Relaxed surfaces of ScB12 (Fm-3m)

Miller indices refer to the conventional cell with roughly a = 7.4 Å. A slab's termination, or an adsorbate's site, needn't be the most stable one. Unless it was free, the lattice is the bulk crystal's, which may come from another functional.

A (210) slab with O added as an adsorbate (60 B, 1 O and 5 Sc atoms), relaxed in RPBE with the first 38 atoms held:
66
Lattice="7.4554 0 0 -3.7277 8.3354 0 0 0 23.2354" pbc="T T F"
B 3.728 3.013 6.121
B 3.728 4.627 6.136
B 3.728 6.173 6.271
B 2.224 0.345 6.556
B 5.231 0.344 6.558
B 2.491 2.023 6.665
B 4.965 2.024 6.667
B -2.706 7.515 6.78
B 2.706 7.515 6.781
B 3.728 0.69 7.254
B 0 3.546 7.601
Sc -0.001 6.759 7.596
B -2.512 5.748 7.744
B 2.512 5.748 7.744
B 0.001 0.116 7.931
B 1.45 2.737 7.851
B 6.006 2.737 7.853
B 0 1.786 8.267
B -1.315 4.538 8.301
B 1.316 4.537 8.3
B -2.487 7.279 8.53
B 2.488 7.279 8.531
B 3.728 0.564 8.97
Sc 3.728 3.334 8.996
B 3.728 6.104 9.022
B -1.262 7.771 9.534
B 1.262 7.771 9.534
B 1.262 2.205 9.561
B 6.193 2.205 9.561
B 0 5.028 9.561
B 2.465 1.129 10.099
B 4.99 1.129 10.099
B -1.262 3.899 10.125
B 1.262 3.899 10.125
B 0 6.642 10.099
B 3.728 5.566 10.637
Sc 0 0 10.663
B 0 2.77 10.69
B 3.733 1.723 11.179
B 2.444 4.449 11.166
B 5.016 4.473 11.202
B -1.205 7.234 11.233
B 1.205 7.158 11.297
B 3.73 3.34 11.742
B -2.403 6.16 11.742
B 2.487 0.598 11.813
B 4.981 0.557 11.799
B 2.424 6.037 11.885
Sc -0.088 5.016 12.132
B -0.044 2.425 12.396
B -0.008 7.804 12.448
B 3.775 6.842 12.774
B 2.59 4.022 12.925
B 1.306 1.192 12.969
B 6.112 1.158 12.982
B 4.76 4.011 13.003
B 1.453 2.823 13.142
B -0.002 0.168 13.232
B 5.903 2.773 13.186
B 4.87 5.719 13.496
Sc 3.69 1.635 13.65
B 3.103 5.506 13.669
B -1.34 6.493 14.148
B 0.03 7.248 14.099
B 1.35 6.606 14.67
O 2.409 5.93 14.966

A (210) slab (60 B and 5 Sc atoms), relaxed in RPBE with the first 35 atoms held:
65
Lattice="7.4554 0 0 -3.7277 8.3354 0 0 0 23.2354" pbc="T T F"
B 0.81 6.412 6.719
B -0.714 6.56 6.837
B 3.771 5.139 6.869
Sc 3.731 1.592 7.086
B 2.283 5.804 7.208
B -2.22 5.866 7.206
B 0.002 0.112 7.41
B 1.497 2.74 7.527
B 5.978 2.742 7.534
B 1.315 1.125 7.743
B 6.145 1.123 7.745
B 2.612 3.99 7.715
B 4.879 3.995 7.725
B 3.736 6.762 7.726
B 0.009 2.408 8.344
B -0.018 7.661 8.307
Sc 0.004 4.976 8.635
B 2.465 0.564 8.943
B 4.99 0.564 8.943
B 3.728 3.308 8.97
B -2.465 6.13 8.97
B 2.465 6.13 8.97
B 3.728 1.693 9.508
B 2.465 4.437 9.534
B 4.99 4.437 9.534
B -1.262 7.206 9.508
B 1.262 7.206 9.508
B 0 2.77 10.046
Sc 0 0 10.072
B 3.728 5.566 10.099
B 2.465 1.129 10.637
B 4.99 1.129 10.637
B -1.262 3.899 10.61
B 1.262 3.899 10.61
B 0 6.642 10.637
B 1.291 2.217 11.201
B 6.167 2.216 11.199
B -1.208 7.775 11.186
B 1.208 7.775 11.185
B 0.001 5.025 11.297
Sc 3.73 3.305 11.58
B 3.729 6.191 11.607
B 3.728 0.575 11.796
B 0 1.542 12.186
B -2.384 7.172 12.197
B 2.386 7.172 12.195
B -1.435 4.454 12.378
B 1.436 4.453 12.376
B 3.728 8.251 12.673
B 2.638 5.626 12.905
B 4.818 5.625 12.907
B -1.053 2.662 13.02
B 1.052 2.661 13.021
B 0 4.085 13.144
Sc 0 6.747 13.155
B 3.728 0.895 13.553
B -2.719 7.379 13.925
B 2.719 7.379 13.922
B 2.231 1.941 14.08
B 5.225 1.941 14.082
B 2.172 0.267 14.176
B 5.283 0.268 14.177
B 3.728 2.743 14.32
B 3.727 4.396 14.308
B 3.727 5.981 14.385

A (210) slab with CO added as an adsorbate (60 B, 1 C, 1 O and 5 Sc atoms), relaxed in RPBE with the first 38 atoms held:
67
Lattice="7.4554 0 0 -3.7277 8.3354 0 0 0 23.2354" pbc="T T F"
B 3.728 3.013 6.121
B 3.728 4.627 6.136
B 3.728 6.173 6.271
B 2.224 0.345 6.556
B 5.231 0.344 6.558
B 2.491 2.023 6.665
B 4.965 2.024 6.667
B -2.706 7.515 6.78
B 2.706 7.515 6.781
B 3.728 0.69 7.254
B 0 3.546 7.601
Sc -0.001 6.759 7.596
B -2.512 5.748 7.744
B 2.512 5.748 7.744
B 0.001 0.116 7.931
B 1.45 2.737 7.851
B 6.006 2.737 7.853
B 0 1.786 8.267
B -1.315 4.538 8.301
B 1.316 4.537 8.3
B -2.487 7.279 8.53
B 2.488 7.279 8.531
B 3.728 0.564 8.97
Sc 3.728 3.334 8.996
B 3.728 6.104 9.022
B -1.262 7.771 9.534
B 1.262 7.771 9.534
B 1.262 2.205 9.561
B 6.193 2.205 9.561
B 0 5.028 9.561
B 2.465 1.129 10.099
B 4.99 1.129 10.099
B -1.262 3.899 10.125
B 1.262 3.899 10.125
B 0 6.642 10.099
B 3.728 5.566 10.637
Sc 0 0 10.663
B 0 2.77 10.69
B 3.728 1.765 11.176
B 2.426 4.504 11.219
B 5.03 4.505 11.22
B -1.27 7.262 11.227
B 1.271 7.261 11.227
B 3.728 3.388 11.707
B -2.529 6.24 11.703
B 2.529 6.239 11.705
B 2.549 0.6 11.869
B 4.907 0.599 11.87
Sc 0.001 4.942 12.112
B 0 2.377 12.375
B 0 7.687 12.455
B 1.303 1.089 13.005
B 6.154 1.088 13.005
B 2.582 3.94 12.982
B 4.874 3.939 12.983
B 3.729 6.705 13.078
B 1.465 2.706 13.193
B 5.989 2.703 13.193
B 0.002 0.069 13.363
B -2.27 5.695 13.38
B 2.272 5.694 13.384
Sc 3.727 1.707 13.748
B 3.728 5.033 13.819
B -0.849 6.415 13.886
B 0.85 6.415 13.887
C 0.001 7.554 14.43
O 3.729 0.301 15.185

A (210) slab with CO added as an adsorbate (60 B, 1 C, 1 O and 5 Sc atoms), relaxed in RPBE with the first 35 atoms held:
67
Lattice="7.4554 0 0 -3.7277 8.3354 0 0 0 23.2354" pbc="T T F"
B 0.81 6.412 6.719
B -0.714 6.56 6.837
B 3.771 5.139 6.869
Sc 3.731 1.592 7.086
B 2.283 5.804 7.208
B -2.22 5.866 7.206
B 0.002 0.112 7.41
B 1.497 2.74 7.527
B 5.978 2.742 7.534
B 1.315 1.125 7.743
B 6.145 1.123 7.745
B 2.612 3.99 7.715
B 4.879 3.995 7.725
B 3.736 6.762 7.726
B 0.009 2.408 8.344
B -0.018 7.661 8.307
Sc 0.004 4.976 8.635
B 2.465 0.564 8.943
B 4.99 0.564 8.943
B 3.728 3.308 8.97
B -2.465 6.13 8.97
B 2.465 6.13 8.97
B 3.728 1.693 9.508
B 2.465 4.437 9.534
B 4.99 4.437 9.534
B -1.262 7.206 9.508
B 1.262 7.206 9.508
B 0 2.77 10.046
Sc 0 0 10.072
B 3.728 5.566 10.099
B 2.465 1.129 10.637
B 4.99 1.129 10.637
B -1.262 3.899 10.61
B 1.262 3.899 10.61
B 0 6.642 10.637
B -1.286 7.761 11.146
B 1.286 7.76 11.145
B 1.247 2.194 11.158
B 6.211 2.192 11.156
B 0.001 5.04 11.248
Sc 3.728 3.358 11.633
B 3.729 6.015 11.684
B 3.727 0.472 11.754
B -2.507 7.242 12.158
B 2.506 7.242 12.157
B 0.001 1.73 12.408
B -1.286 4.514 12.447
B 1.288 4.512 12.447
B 0 0.084 12.768
B 1.435 2.72 12.843
B 6.02 2.721 12.839
B -2.505 5.725 12.977
B 2.507 5.725 12.977
Sc 0.001 6.73 13.132
B -0.001 3.569 13.429
B 3.728 0.641 13.46
B -2.692 7.477 13.909
B 2.691 7.477 13.907
B 2.536 2.003 13.987
B 4.921 2.003 13.987
B 2.223 0.321 14.14
B 5.231 0.321 14.14
B 3.727 6.163 14.445
B 3.729 3.013 14.596
B 3.727 4.621 14.622
C -0.002 3.624 14.941
O -0.003 3.648 16.092

A (100) slab with H added as an adsorbate (24 B, 1 H and 2 Sc atoms), relaxed in RPBE with the first 13 atoms held:
27
Lattice="5.2718 0 0 0 5.2718 0 0 0 21.0932" pbc="T T F"
B 2.353 1.078 6.1
B 1.078 2.353 6.1
B 4.682 2.56 6.387
B 2.56 4.682 6.387
Sc 0.042 0.042 6.493
B 3.558 1.713 7.338
B 1.713 3.558 7.338
B 3.638 3.638 7.278
B 1.803 1.803 7.582
B 0.893 0.893 8.665
B 4.379 0.893 8.665
B 0.893 4.379 8.665
B 4.379 4.379 8.665
Sc 2.65 2.681 9.686
B 5.203 1.801 9.922
B 0.011 3.515 9.943
B 1.786 5.187 9.923
B 3.5 5.266 9.954
B 1.07 1.034 11.046
B 4.27 4.246 11.194
B 4.622 0.684 11.365
B 0.672 4.644 11.382
B 2.006 2.087 12.085
B 3.701 1.732 12.194
B 3.227 3.294 12.192
B 1.659 3.709 12.299
H 0.993 2.648 12.765

A (100) slab with H added as an adsorbate (24 B, 1 H and 2 Sc atoms), relaxed in RPBE with the first 13 atoms held:
27
Lattice="5.2718 0 0 0 5.2718 0 0 0 21.0932" pbc="T T F"
B 3.249 3.249 6.293
B 3.661 1.666 6.352
B 2.052 2.052 6.368
B 1.666 3.661 6.352
B 4.614 0.674 7.218
B 0.674 4.614 7.218
B 1.05 1.05 7.39
B 4.242 4.242 7.366
B 1.785 0 8.665
B 3.487 0 8.665
B 0 1.785 8.665
Sc 2.636 2.636 8.665
B 0 3.487 8.665
B 4.373 0.891 9.91
B 0.896 4.35 9.915
B 4.371 4.361 9.859
B 0.88 0.875 9.957
B 3.456 3.447 10.944
B 1.702 3.513 11.23
B 1.644 1.653 11.306
B 3.6 1.713 11.255
B 2.704 0.562 12.112
Sc 5.25 5.233 12.104
B 4.272 2.964 12.373
B 2.934 4.195 12.413
B 0.757 2.736 12.525
H 1.214 2.596 13.645

A (110) slab with H added as an adsorbate (72 B, 1 H and 6 Sc atoms), relaxed in RPBE with the first 49 atoms held:
79
Lattice="5.2718 0 0 0 14.9108 0 0 0 22.8076" pbc="T T F"
B 0.199 3.718 6.232
B 0.193 11.19 6.216
Sc 5.196 7.473 6.494
B 2.908 7.455 7.02
B 0.777 2.4 7.076
B 0.793 5.054 7.088
B 0.816 9.87 7.082
B 0.791 12.502 7.064
B 4.322 2.863 7.185
B 4.334 4.65 7.197
B 4.352 10.252 7.2
B 4.334 12.047 7.184
B 2.984 0 7.437
B 1.71 1.202 7.838
B 1.744 6.289 7.817
B 1.755 8.626 7.817
B 1.714 13.705 7.836
B 3.572 1.482 7.92
B 3.525 6.059 7.899
B 3.53 8.847 7.904
B 3.576 13.433 7.908
B 0.257 3.761 8.093
B 0.275 11.152 8.089
B 0.851 0 8.836
B 4.421 0 8.836
Sc 2.636 3.728 8.836
B 0.851 7.455 8.836
B 4.421 7.455 8.836
Sc 2.636 11.183 8.836
B 1.743 1.262 9.728
B 3.528 1.262 9.728
B 0 3.728 9.687
B 1.743 6.193 9.728
B 3.528 6.193 9.728
B 1.743 8.718 9.728
B 3.528 8.718 9.728
B 0 11.183 9.687
B 1.743 13.649 9.728
B 3.528 13.649 9.728
B 2.636 0 10.621
B 0.893 2.465 10.579
B 4.379 2.465 10.579
B 0.893 4.99 10.579
B 4.379 4.99 10.579
B 2.636 7.455 10.621
B 0.893 9.921 10.579
B 4.379 9.921 10.579
B 0.893 12.445 10.579
B 4.379 12.445 10.579
Sc 0.03 7.504 11.239
Sc 0.043 14.84 11.321
B 1.817 11.18 11.467
B 3.529 11.18 11.514
B 1.817 3.734 11.588
B 3.558 3.73 11.737
B 2.395 7.488 12.221
B 2.42 14.869 12.217
B 4.417 2.217 12.395
B 4.416 5.235 12.404
B 4.421 9.793 12.393
B 4.421 12.567 12.394
B 0.961 2.467 12.493
B 0.953 4.995 12.501
B 0.93 9.952 12.46
B 0.942 12.402 12.457
B 5.007 3.727 12.858
B 3.656 0.835 13.103
B 3.646 6.619 13.098
B 3.613 8.398 13.079
B 3.629 13.969 13.087
B 1.854 8.741 13.226
B 1.886 13.593 13.22
B 1.908 1.289 13.251
B 1.886 6.183 13.266
B 5.145 11.179 13.279
Sc 2.681 11.15 13.747
B 2.544 7.467 14.097
B 2.524 14.898 14.08
H 5.015 11.181 14.507

A (110) slab (72 B and 6 Sc atoms), relaxed in RPBE with the first 49 atoms held:
78
Lattice="5.2718 0 0 0 14.9108 0 0 0 22.8076" pbc="T T F"
B 0.199 3.718 6.232
B 0.193 11.19 6.216
Sc 5.196 7.473 6.494
B 2.908 7.455 7.02
B 0.777 2.4 7.076
B 0.793 5.054 7.088
B 0.816 9.87 7.082
B 0.791 12.502 7.064
B 4.322 2.863 7.185
B 4.334 4.65 7.197
B 4.352 10.252 7.2
B 4.334 12.047 7.184
B 2.984 0 7.437
B 1.71 1.202 7.838
B 1.744 6.289 7.817
B 1.755 8.626 7.817
B 1.714 13.705 7.836
B 3.572 1.482 7.92
B 3.525 6.059 7.899
B 3.53 8.847 7.904
B 3.576 13.433 7.908
B 0.257 3.761 8.093
B 0.275 11.152 8.089
B 0.851 0 8.836
B 4.421 0 8.836
Sc 2.636 3.728 8.836
B 0.851 7.455 8.836
B 4.421 7.455 8.836
Sc 2.636 11.183 8.836
B 1.743 1.262 9.728
B 3.528 1.262 9.728
B 0 3.728 9.687
B 1.743 6.193 9.728
B 3.528 6.193 9.728
B 1.743 8.718 9.728
B 3.528 8.718 9.728
B 0 11.183 9.687
B 1.743 13.649 9.728
B 3.528 13.649 9.728
B 2.636 0 10.621
B 0.893 2.465 10.579
B 4.379 2.465 10.579
B 0.893 4.99 10.579
B 4.379 4.99 10.579
B 2.636 7.455 10.621
B 0.893 9.921 10.579
B 4.379 9.921 10.579
B 0.893 12.445 10.579
B 4.379 12.445 10.579
Sc 0.017 7.5 11.24
Sc 0.031 14.853 11.32
B 1.831 11.182 11.499
B 1.808 3.734 11.59
B 3.576 11.181 11.602
B 3.547 3.729 11.733
B 2.36 7.504 12.221
B 2.391 14.859 12.218
B 4.399 2.219 12.392
B 4.397 5.236 12.4
B 4.434 9.764 12.395
B 4.436 12.601 12.407
B 0.943 2.466 12.491
B 0.937 4.998 12.499
B 0.924 10.021 12.502
B 0.933 12.338 12.506
B 4.991 3.729 12.855
B 3.632 0.84 13.098
B 3.62 6.618 13.09
B 3.608 8.383 13.075
B 3.625 13.99 13.088
B 1.885 1.285 13.249
B 1.858 8.771 13.24
B 1.888 13.573 13.236
B 1.865 6.187 13.265
B 4.991 11.181 13.269
Sc 2.735 11.145 13.846
B 2.529 7.47 14.095
B 2.512 14.9 14.081

A (210) slab with H added as an adsorbate (60 B, 1 H and 5 Sc atoms), relaxed in RPBE with the first 38 atoms held:
66
Lattice="7.4554 0 0 -3.7277 8.3354 0 0 0 23.2354" pbc="T T F"
B 3.728 3.013 6.121
B 3.728 4.627 6.136
B 3.728 6.173 6.271
B 2.224 0.345 6.556
B 5.231 0.344 6.558
B 2.491 2.023 6.665
B 4.965 2.024 6.667
B -2.706 7.515 6.78
B 2.706 7.515 6.781
B 3.728 0.69 7.254
B 0 3.546 7.601
Sc -0.001 6.759 7.596
B -2.512 5.748 7.744
B 2.512 5.748 7.744
B 0.001 0.116 7.931
B 1.45 2.737 7.851
B 6.006 2.737 7.853
B 0 1.786 8.267
B -1.315 4.538 8.301
B 1.316 4.537 8.3
B -2.487 7.279 8.53
B 2.488 7.279 8.531
B 3.728 0.564 8.97
Sc 3.728 3.334 8.996
B 3.728 6.104 9.022
B -1.262 7.771 9.534
B 1.262 7.771 9.534
B 1.262 2.205 9.561
B 6.193 2.205 9.561
B 0 5.028 9.561
B 2.465 1.129 10.099
B 4.99 1.129 10.099
B -1.262 3.899 10.125
B 1.262 3.899 10.125
B 0 6.642 10.099
B 3.728 5.566 10.637
Sc 0 0 10.663
B 0 2.77 10.69
B 3.729 1.775 11.188
B -1.325 7.286 11.188
B 1.323 7.28 11.192
B 2.414 4.543 11.273
B 5.047 4.547 11.278
B 3.731 3.423 11.729
B -2.603 6.283 11.73
B 2.6 6.278 11.734
B 2.611 0.576 11.903
B 4.845 0.573 11.905
Sc 0.005 4.887 12.1
B 0.002 2.348 12.393
B -0.005 7.541 12.404
B 1.349 1.111 13.045
B 6.109 1.109 13.046
B 2.607 3.991 13.042
B 4.856 3.991 13.042
B 3.731 6.736 13.136
B 1.484 2.736 13.209
B 5.974 2.734 13.21
B 0.002 0.109 13.384
B -2.264 5.766 13.377
B 2.278 5.761 13.387
Sc 3.727 1.729 13.693
B -0.757 6.394 13.86
B 0.775 6.37 13.887
B 3.736 5.027 14.124
H 3.737 4.845 15.313

A (210) slab with H added as an adsorbate (60 B, 1 H and 5 Sc atoms), relaxed in RPBE with the first 35 atoms held:
66
Lattice="7.4554 0 0 -3.7277 8.3354 0 0 0 23.2354" pbc="T T F"
B 0.81 6.412 6.719
B -0.714 6.56 6.837
B 3.771 5.139 6.869
Sc 3.731 1.592 7.086
B 2.283 5.804 7.208
B -2.22 5.866 7.206
B 0.002 0.112 7.41
B 1.497 2.74 7.527
B 5.978 2.742 7.534
B 1.315 1.125 7.743
B 6.145 1.123 7.745
B 2.612 3.99 7.715
B 4.879 3.995 7.725
B 3.736 6.762 7.726
B 0.009 2.408 8.344
B -0.018 7.661 8.307
Sc 0.004 4.976 8.635
B 2.465 0.564 8.943
B 4.99 0.564 8.943
B 3.728 3.308 8.97
B -2.465 6.13 8.97
B 2.465 6.13 8.97
B 3.728 1.693 9.508
B 2.465 4.437 9.534
B 4.99 4.437 9.534
B -1.262 7.206 9.508
B 1.262 7.206 9.508
B 0 2.77 10.046
Sc 0 0 10.072
B 3.728 5.566 10.099
B 2.465 1.129 10.637
B 4.99 1.129 10.637
B -1.262 3.899 10.61
B 1.262 3.899 10.61
B 0 6.642 10.637
B 1.278 2.211 11.137
B 6.179 2.209 11.133
B 1.319 7.759 11.15
B 0.001 5.061 11.199
B -1.319 7.761 11.15
Sc 3.724 3.176 11.491
B 3.728 0.474 11.756
B 3.728 5.814 11.845
B -2.608 7.248 12.145
B 2.609 7.248 12.145
B -0.001 1.792 12.398
B -1.055 4.619 12.546
B 1.055 4.617 12.546
B 0 0.141 12.79
B 1.441 2.761 12.794
B 6.01 2.762 12.785
B -2.371 5.828 13.105
B 2.372 5.826 13.103
B -0.002 3.41 13.241
Sc -0.001 6.85 13.175
B 3.729 4.777 13.427
B 3.728 0.777 13.464
B -2.71 7.574 13.911
B 2.712 7.574 13.91
B 2.486 2.1 13.974
B 4.971 2.101 13.972
B 3.728 3.215 14.099
B 2.199 0.456 14.16
B 5.259 0.457 14.158
B 3.729 6.133 14.505
H 3.729 5.841 15.665

A (210) slab with H added as an adsorbate (60 B, 1 H and 5 Sc atoms), relaxed in RPBE with the first 35 atoms held:
66
Lattice="7.4554 0 0 -3.7277 8.3354 0 0 0 23.2354" pbc="T T F"
B 0.81 6.412 6.719
B -0.714 6.56 6.837
B 3.771 5.139 6.869
Sc 3.731 1.592 7.086
B 2.283 5.804 7.208
B -2.22 5.866 7.206
B 0.002 0.112 7.41
B 1.497 2.74 7.527
B 5.978 2.742 7.534
B 1.315 1.125 7.743
B 6.145 1.123 7.745
B 2.612 3.99 7.715
B 4.879 3.995 7.725
B 3.736 6.762 7.726
B 0.009 2.408 8.344
B -0.018 7.661 8.307
Sc 0.004 4.976 8.635
B 2.465 0.564 8.943
B 4.99 0.564 8.943
B 3.728 3.308 8.97
B -2.465 6.13 8.97
B 2.465 6.13 8.97
B 3.728 1.693 9.508
B 2.465 4.437 9.534
B 4.99 4.437 9.534
B -1.262 7.206 9.508
B 1.262 7.206 9.508
B 0 2.77 10.046
Sc 0 0 10.072
B 3.728 5.566 10.099
B 2.465 1.129 10.637
B 4.99 1.129 10.637
B -1.262 3.899 10.61
B 1.262 3.899 10.61
B 0 6.642 10.637
B 1.296 2.243 11.228
B 6.161 2.241 11.227
B -1.209 7.769 11.189
B 1.209 7.769 11.188
B 0.001 5.011 11.277
Sc 3.728 3.326 11.543
B 3.729 6.166 11.617
B 3.728 0.569 11.804
B 0 1.513 12.176
B -2.372 7.131 12.201
B 2.373 7.131 12.197
B -1.382 4.37 12.336
B 1.383 4.37 12.337
B 3.728 8.201 12.65
B 2.593 5.57 12.88
B 4.862 5.568 12.882
B -1.021 2.627 13.063
B 1.021 2.627 13.062
Sc 0 6.72 13.159
B -0.001 4.054 13.394
B 3.727 0.829 13.572
B -2.726 7.329 13.925
B 2.723 7.33 13.922
B 2.228 1.884 14.068
B 5.228 1.885 14.07
B 2.176 0.204 14.175
B 5.278 0.206 14.176
B 3.731 4.344 14.223
B 3.727 2.697 14.276
B 3.724 5.924 14.353
H -0.001 4.619 14.478

A (100) slab with C added as an adsorbate (24 B, 1 C and 2 Sc atoms), relaxed in RPBE with the first 13 atoms held:
27
Lattice="5.2718 0 0 0 5.2718 0 0 0 21.0932" pbc="T T F"
B 3.249 3.249 6.293
B 3.661 1.666 6.352
B 2.052 2.052 6.368
B 1.666 3.661 6.352
B 4.614 0.674 7.218
B 0.674 4.614 7.218
B 1.05 1.05 7.39
B 4.242 4.242 7.366
B 1.785 0 8.665
B 3.487 0 8.665
B 0 1.785 8.665
Sc 2.636 2.636 8.665
B 0 3.487 8.665
B 0.892 0.859 9.914
B 4.363 0.904 9.929
B 0.934 4.363 9.878
B 4.409 4.409 9.972
B 1.795 1.732 11.028
B 1.811 3.502 11.027
B 3.594 3.579 11.235
B 3.581 1.687 11.255
B 4.668 2.612 12.143
Sc 0.145 0.005 12.15
B 1.105 2.626 12.402
B 2.349 1.357 12.634
B 2.344 3.907 12.618
C 2.268 5.263 13.142

A (100) slab with C added as an adsorbate (24 B, 1 C and 2 Sc atoms), relaxed in RPBE with the first 13 atoms held:
27
Lattice="5.2718 0 0 0 5.2718 0 0 0 21.0932" pbc="T T F"
B 3.249 3.249 6.293
B 3.661 1.666 6.352
B 2.052 2.052 6.368
B 1.666 3.661 6.352
B 4.614 0.674 7.218
B 0.674 4.614 7.218
B 1.05 1.05 7.39
B 4.242 4.242 7.366
B 1.785 0 8.665
B 3.487 0 8.665
B 0 1.785 8.665
Sc 2.636 2.636 8.665
B 0 3.487 8.665
B 4.259 1.013 9.833
B 0.995 4.278 9.883
B 0.75 0.747 10.012
B 4.525 4.522 10.013
B 3.321 1.95 10.949
B 1.795 3.477 11.185
B 1.624 1.604 11.266
B 3.668 3.647 11.268
Sc 5.237 0.034 12.273
B 2.974 1.05 12.38
B 4.22 2.297 12.38
B 0.711 2.576 12.437
B 2.695 4.56 12.439
C 1.456 3.814 12.909

A (100) slab (24 B and 2 Sc atoms), relaxed in RPBE with the first 13 atoms held:
26
Lattice="5.2718 0 0 0 5.2718 0 0 0 21.0932" pbc="T T F"
B 3.249 3.249 6.293
B 3.661 1.666 6.352
B 2.052 2.052 6.368
B 1.666 3.661 6.352
B 4.614 0.674 7.218
B 0.674 4.614 7.218
B 1.05 1.05 7.39
B 4.242 4.242 7.366
B 1.785 0 8.665
B 3.487 0 8.665
B 0 1.785 8.665
Sc 2.636 2.636 8.665
B 0 3.487 8.665
B 0.895 0.895 9.878
B 4.369 0.926 9.913
B 0.926 4.369 9.913
B 4.406 4.406 9.961
B 1.795 1.795 10.995
B 3.557 1.733 11.245
B 1.737 3.558 11.245
B 3.658 3.659 11.334
Sc 0.064 0.061 12.09
B 4.692 2.568 12.199
B 2.571 4.694 12.201
B 2.356 1.088 12.48
B 1.085 2.359 12.478

A (110) slab with C added as an adsorbate (72 B, 1 C and 6 Sc atoms), relaxed in RPBE with the first 49 atoms held:
79
Lattice="5.2718 0 0 0 14.9108 0 0 0 22.8076" pbc="T T F"
B 0.199 3.718 6.232
B 0.193 11.19 6.216
Sc 5.196 7.473 6.494
B 2.908 7.455 7.02
B 0.777 2.4 7.076
B 0.793 5.054 7.088
B 0.816 9.87 7.082
B 0.791 12.502 7.064
B 4.322 2.863 7.185
B 4.334 4.65 7.197
B 4.352 10.252 7.2
B 4.334 12.047 7.184
B 2.984 0 7.437
B 1.71 1.202 7.838
B 1.744 6.289 7.817
B 1.755 8.626 7.817
B 1.714 13.705 7.836
B 3.572 1.482 7.92
B 3.525 6.059 7.899
B 3.53 8.847 7.904
B 3.576 13.433 7.908
B 0.257 3.761 8.093
B 0.275 11.152 8.089
B 0.851 0 8.836
B 4.421 0 8.836
Sc 2.636 3.728 8.836
B 0.851 7.455 8.836
B 4.421 7.455 8.836
Sc 2.636 11.183 8.836
B 1.743 1.262 9.728
B 3.528 1.262 9.728
B 0 3.728 9.687
B 1.743 6.193 9.728
B 3.528 6.193 9.728
B 1.743 8.718 9.728
B 3.528 8.718 9.728
B 0 11.183 9.687
B 1.743 13.649 9.728
B 3.528 13.649 9.728
B 2.636 0 10.621
B 0.893 2.465 10.579
B 4.379 2.465 10.579
B 0.893 4.99 10.579
B 4.379 4.99 10.579
B 2.636 7.455 10.621
B 0.893 9.921 10.579
B 4.379 9.921 10.579
B 0.893 12.445 10.579
B 4.379 12.445 10.579
Sc 5.255 7.489 11.3
Sc 0.036 14.871 11.312
B 1.844 11.188 11.502
B 1.811 3.725 11.573
B 3.584 11.183 11.628
B 3.547 3.72 11.721
B 2.373 7.548 12.222
B 2.384 14.862 12.217
B 4.399 2.224 12.389
B 4.4 5.235 12.391
B 4.434 9.761 12.366
B 4.443 12.623 12.401
B 0.943 2.475 12.493
B 0.956 4.978 12.505
B 0.907 10.06 12.463
B 0.949 12.317 12.532
B 4.982 3.734 12.85
B 3.555 6.601 13.009
B 3.628 0.848 13.091
B 3.643 14.015 13.08
B 1.876 1.275 13.243
B 3.561 8.439 13.162
B 1.818 8.786 13.191
B 4.95 11.18 13.224
B 1.88 6.164 13.317
B 1.908 13.56 13.251
Sc 2.771 10.888 13.994
B 2.521 14.896 14.08
B 2.238 7.355 14.42
C 2.63 8.765 14.634

A (110) slab with C added as an adsorbate (72 B, 1 C and 6 Sc atoms), relaxed in RPBE with the first 49 atoms held:
79
Lattice="5.2718 0 0 0 14.9108 0 0 0 22.8076" pbc="T T F"
B 0.199 3.718 6.232
B 0.193 11.19 6.216
Sc 5.196 7.473 6.494
B 2.908 7.455 7.02
B 0.777 2.4 7.076
B 0.793 5.054 7.088
B 0.816 9.87 7.082
B 0.791 12.502 7.064
B 4.322 2.863 7.185
B 4.334 4.65 7.197
B 4.352 10.252 7.2
B 4.334 12.047 7.184
B 2.984 0 7.437
B 1.71 1.202 7.838
B 1.744 6.289 7.817
B 1.755 8.626 7.817
B 1.714 13.705 7.836
B 3.572 1.482 7.92
B 3.525 6.059 7.899
B 3.53 8.847 7.904
B 3.576 13.433 7.908
B 0.257 3.761 8.093
B 0.275 11.152 8.089
B 0.851 0 8.836
B 4.421 0 8.836
Sc 2.636 3.728 8.836
B 0.851 7.455 8.836
B 4.421 7.455 8.836
Sc 2.636 11.183 8.836
B 1.743 1.262 9.728
B 3.528 1.262 9.728
B 0 3.728 9.687
B 1.743 6.193 9.728
B 3.528 6.193 9.728
B 1.743 8.718 9.728
B 3.528 8.718 9.728
B 0 11.183 9.687
B 1.743 13.649 9.728
B 3.528 13.649 9.728
B 2.636 0 10.621
B 0.893 2.465 10.579
B 4.379 2.465 10.579
B 0.893 4.99 10.579
B 4.379 4.99 10.579
B 2.636 7.455 10.621
B 0.893 9.921 10.579
B 4.379 9.921 10.579
B 0.893 12.445 10.579
B 4.379 12.445 10.579
Sc 5.27 7.506 11.234
Sc 0.021 14.813 11.388
B 3.421 3.771 11.482
B 3.423 11.155 11.462
B 1.702 11.171 11.569
B 1.707 3.743 11.663
B 2.936 7.487 12.217
B 0.828 2.266 12.344
B 2.879 14.867 12.253
B 0.865 5.256 12.38
B 0.851 9.753 12.386
B 0.825 12.555 12.39
B 4.277 2.694 12.508
B 4.3 4.89 12.524
B 4.351 10.046 12.5
B 4.349 12.19 12.517
B 0.364 3.762 12.895
B 1.701 0.999 13.108
B 1.644 6.626 13.077
B 1.674 8.369 13.061
B 1.723 13.848 13.116
B 3.437 1.368 13.224
B 3.405 8.788 13.218
B 3.442 13.519 13.242
B 3.39 6.135 13.261
B 0.289 11.139 13.302
C 4.179 14.905 13.412
Sc 2.526 11.136 13.828
B 2.675 0.025 14.071
B 2.767 7.453 14.075
